Relaxed crystal structures

Al2Si4O10(O2) (P-1), relaxed in r2SCAN+rVV10:
{"group": "P-1", "cell": {"a": 5.214, "b": 5.222, "c": 9.274, "alpha": 85.96, "beta": 79.53, "gamma": 60.08}, "sites": [["Al", "2i", 0.1857, 0.1854, -0.0002], ["Si", "2i", 0.2394, 0.5065, 0.7033], ["Si", "2i", 0.4151, 0.1499, 0.2978], ["O", "2i", 0.0569, 0.9217, 0.072], ["O", "2i", 0.0624, 0.2839, 0.3643], ["O", "2i", 0.1394, 0.4959, 0.8802], ["O", "2i", 0.3937, 0.174, 0.6367], ["O", "2i", 0.4724, 0.6288, 0.6655], ["O", "2i", 0.4591, 0.1028, 0.1205]]}

Si4B6O17 (C2), relaxed in r2SCAN+rVV10:
{"group": "C2", "cell": {"a": 16.263, "b": 9.376, "c": 7.156, "beta": 103.69}, "sites": [["Si", "4c", 0.1427, 0, 0.7719], ["Si", "4c", 0.1906, 0, 0.2279], ["B", "4c", 0.0205, 0.9954, 0.1965], ["B", "4c", 0.2282, 0.2513, 0.8031], ["B", "4c", 0.2306, 0.7511, 0.803], ["O", "2a", 0, 0.9873, 0], ["O", "4c", 0.0406, 0.9991, 0.7018], ["O", "4c", 0.103, 0.9989, 0.3001], ["O", "4c", 0.1666, 0.0003, 0.0001], ["O", "4c", 0.1822, 0.143, 0.7], ["O", "4c", 0.1832, 0.8581, 0.7001], ["O", "4c", 0.2454, 0.1425, 0.3002], ["O", "4c", 0.2474, 0.2527, 0], ["O", "4c", 0.2465, 0.8587, 0.3001]]}

Si4B2O11 (C2/m), relaxed in r2SCAN+rVV10:
{"group": "C2/m", "cell": {"a": 13.528, "b": 13.621, "c": 7.181, "beta": 102.64}, "sites": [["Si", "8j", 0.0825, 0.1081, 0.7713], ["Si", "8j", 0.1361, 0.1081, 0.2288], ["B", "8j", 0.2274, 0.25, 0.8053], ["O", "4e", 0.25, 0.25, 0], ["O", "4i", 0.1047, 0, 0.6949], ["O", "4i", 0.1765, 0, 0.3044], ["O", "8j", 0.0359, 0.1362, 0.3072], ["O", "8j", 0.1051, 0.1054, 0], ["O", "8j", 0.1554, 0.1886, 0.7042], ["O", "8j", 0.2245, 0.1885, 0.2961]]}

Si2As2O7 (P-1), relaxed in r2SCAN+rVV10:
{"group": "P-1", "cell": {"a": 10.522, "b": 9.919, "c": 7.226, "alpha": 86.7, "beta": 71.3, "gamma": 80.71}, "sites": [["Si", "2i", 0.1463, 1.0755, 0.2039], ["Si", "2i", 0.8622, 0.1972, 0.2471], ["Si", "2i", 0.7847, 0.9185, 0.2624], ["Si", "2i", 1.0686, 0.7969, 0.218], ["As", "2i", 0.4117, 0.201, 0.1823], ["As", "2i", 0.7918, 0.5106, 0.2704], ["As", "2i", 0.4975, 0.8884, 0.2798], ["As", "2i", 0.1226, 0.4848, 0.2322], ["O", "2i", 0.1854, 0.0809, -0.0298], ["O", "2i", 0.8951, 0.1923, 0.0149], ["O", "2i", 0.4234, 0.2192, -0.0697], ["O", "2i", 0.8682, 0.484, 0.0166], ["O", "2i", 0.0059, 0.1804, 0.2929], ["O", "2i", 0.7828, 0.0696, 0.3377], ["O", "2i", 0.9044, 0.8134, 0.3123], ["O", "2i", 0.1256, 0.9221, 0.2849], ["O", "2i", 0.2651, 1.1186, 0.2736], ["O", "2i", 0.766, 0.338, 0.3357], ["O", "2i", 0.6397, 0.8659, 0.3713], ["O", "2i", 1.1406, 0.6534, 0.282], ["O", "2i", 0.5334, 1.0506, 0.1653], ["O", "2i", 0.9426, 0.5053, 0.3342]]}

Si2O3S (C2/m), relaxed in r2SCAN+rVV10:
{"group": "C2/m", "cell": {"a": 20.182, "b": 11.66, "c": 8.557, "beta": 113.62}, "sites": [["Si", "4i", 0.0501, 0, 0.3022], ["Si", "4i", 0.118, 0, 0.7007], ["Si", "8j", 0.1747, 0.1248, 0.3005], ["Si", "8j", 0.243, 0.1248, 0.7013], ["O", "4i", 0.065, 0, 0.5015], ["O", "4i", 0.2006, 0, 0.2584], ["O", "4i", 0.2831, 0, 0.7437], ["O", "8j", 0.089, 0.1125, 0.2628], ["O", "8j", 0.1705, 0.1123, 0.7407], ["O", "8j", 0.2186, 0.151, 0.5009], ["S", "4i", 0.0609, 0, 0.8603], ["S", "8j", 0.1884, 0.2494, 0.1378]]}

Si2O3S (C2/m), relaxed in r2SCAN+rVV10:
{"group": "C2/m", "cell": {"a": 25.464, "b": 14.877, "c": 8.383, "beta": 108.32}, "sites": [["Si", "8j", 0.0379, 0.1004, 0.2765], ["Si", "8j", 0.0831, 0.1002, 0.9626], ["Si", "8j", 0.1472, 0.2132, 0.491], ["Si", "8j", 0.1928, 0.2129, 0.1818], ["Si", "8j", 0.2071, 0.3904, 0.6122], ["Si", "8j", 0.247, 0.1098, 0.6972], ["O", "4i", 0.0537, 0, 0.3533], ["O", "4i", 0.109, 0, 0.97], ["O", "8j", 0.0287, 0.108, 0.7996], ["O", "8j", 0.0651, 0.1153, 0.1289], ["O", "8j", 0.1587, 0.224, 0.3133], ["O", "8j", 0.1672, 0.3042, 0.5989], ["O", "8j", 0.1827, 0.1285, 0.5907], ["O", "8j", 0.2193, 0.4031, 0.4358], ["O", "8j", 0.2282, 0.3039, 0.1843], ["O", "8j", 0.2349, 0.1284, 0.24], ["S", "4i", 0.2557, 0, 0.8617], ["S", "4i", 0.3363, 0, 0.3322], ["S", "8j", 0.0625, 0.2008, 0.462], ["S", "8j", 0.1391, 0.1988, 0.934]]}

Si3O5S (C2/m), relaxed in r2SCAN+rVV10:
{"group": "C2/m", "cell": {"a": 14.085, "b": 14.057, "c": 7.253, "beta": 102.58}, "sites": [["Si", "8j", 0.0802, 0.1057, 0.2725], ["Si", "8j", 0.1317, 0.1056, 0.7291], ["Si", "8j", 0.2291, 0.2499, 0.3124], ["O", "4i", 0.1005, 0, 0.2012], ["O", "4i", 0.1682, 0, 0.7996], ["O", "8j", 0.0336, 0.132, 0.8], ["O", "8j", 0.1067, 0.1072, 0.5007], ["O", "8j", 0.1465, 0.1818, 0.1876], ["O", "8j", 0.2171, 0.1819, 0.8139], ["S", "8j", 0.1664, 0.334, 0.4999]]}

Si4B2O11 (P1), relaxed in r2SCAN+rVV10:
{"group": "P1", "cell": {"a": 4.791, "b": 9.949, "c": 5.309, "alpha": 86.94, "beta": 90.58, "gamma": 122.74}, "sites": [["B", "1a", 0.489, 0.9555, 0.96], ["B", "1a", 0.5549, 0.3321, 0.4332], ["Si", "1a", 0.4427, 0.4986, 0.0242], ["Si", "1a", -0.0383, 0.2484, 0.6882], ["Si", "1a", 0.0011, 0.7385, 0.6766], ["Si", "1a", 0.5529, 0.781, 0.3288], ["O", "1a", 0.4289, 0.6439, 0.1289], ["O", "1a", 0.6664, 0.0695, 0.7749], ["O", "1a", 0.6894, 0.566, 0.7769], ["O", "1a", 0.8222, 0.3204, 0.4792], ["O", "1a", 0.8891, 0.8232, 0.4682], ["O", "1a", 0.0858, 0.3582, 0.9299], ["O", "1a", 0.16, 0.8441, 0.9213], ["O", "1a", 0.267, 0.2426, 0.5741], ["O", "1a", 0.2703, 0.7142, 0.5468], ["O", "1a", 0.5881, 0.4332, 0.2362], ["O", "1a", 0.6314, 0.9448, 0.1779]]}

Si4B2O11 (P1), relaxed in r2SCAN+rVV10:
{"group": "P1", "cell": {"a": 8.38, "b": 8.392, "c": 7.357, "alpha": 90.56, "beta": 77.71, "gamma": 120.17}, "sites": [["Si", "1a", 0.955, 0.991, 0.73], ["Si", "1a", 0.3117, 0.9992, 0.7298], ["Si", "1a", 0.9437, 0.337, 0.7171], ["Si", "1a", 0.6043, 0.6313, 0.7346], ["Si", "1a", 0.0611, 0.0346, 0.2792], ["Si", "1a", 0.4176, 0.0431, 0.2818], ["Si", "1a", 0.0475, 0.3793, 0.2731], ["Si", "1a", 0.7106, 0.6756, 0.2855], ["B", "1a", 0.2746, 0.6508, 0.7803], ["B", "1a", 0.5998, 0.314, 0.8206], ["B", "1a", 0.4053, 0.7055, 0.2268], ["B", "1a", 0.751, 0.378, 0.1832], ["O", "1a", 0.0089, 0.0144, 0.5047], ["O", "1a", 0.3869, 0.0434, 0.5054], ["O", "1a", -0.0436, 0.3514, 0.4954], ["O", "1a", 0.6542, 0.632, 0.5106], ["O", "1a", 0.1427, 0.0422, 0.802], ["O", "1a", 0.8801, 0.1302, 0.798], ["O", "1a", 0.7908, 0.7781, 0.804], ["O", "1a", 0.493, 0.127, 0.8161], ["O", "1a", 0.7897, 0.3937, 0.8166], ["O", "1a", 0.5208, 0.4222, 0.8267], ["O", "1a", 0.2232, 0.7809, 0.7879], ["O", "1a", 0.1515, 0.4737, 0.754], ["O", "1a", 0.4518, 0.698, 0.7966], ["O", "1a", 0.2831, 0.1002, 0.2076], ["O", "1a", 0.0194, 0.1862, 0.203], ["O", "1a", 0.931, 0.8355, 0.2127], ["O", "1a", 0.6393, 0.1897, 0.1888], ["O", "1a", 0.9416, 0.4549, 0.1705], ["O", "1a", 0.6699, 0.4852, 0.1983], ["O", "1a", 0.3541, 0.8357, 0.2289], ["O", "1a", 0.2739, 0.5236, 0.2267], ["O", "1a", 0.5866, 0.7556, 0.2277]]}

Si4B2O11 (P-1), relaxed in r2SCAN+rVV10:
{"group": "P-1", "cell": {"a": 5.276, "b": 7.372, "c": 7.18, "alpha": 77.99, "beta": 80.76, "gamma": 69.27}, "sites": [["B", "2i", -0.0144, 0.9675, 0.1945], ["Si", "2i", 0.7714, 0.3567, 0.2294], ["Si", "2i", 0.1686, 0.5661, 0.2297], ["O", "1a", 0, 0, 0], ["O", "2i", 0.8904, 0.1205, 0.2938], ["O", "2i", 0.0669, 0.781, 0.2936], ["O", "2i", 0.7924, 0.4135, -0.0002], ["O", "2i", -0.0561, 0.4599, 0.3118], ["O", "2i", 0.4562, 0.4354, 0.3128]]}
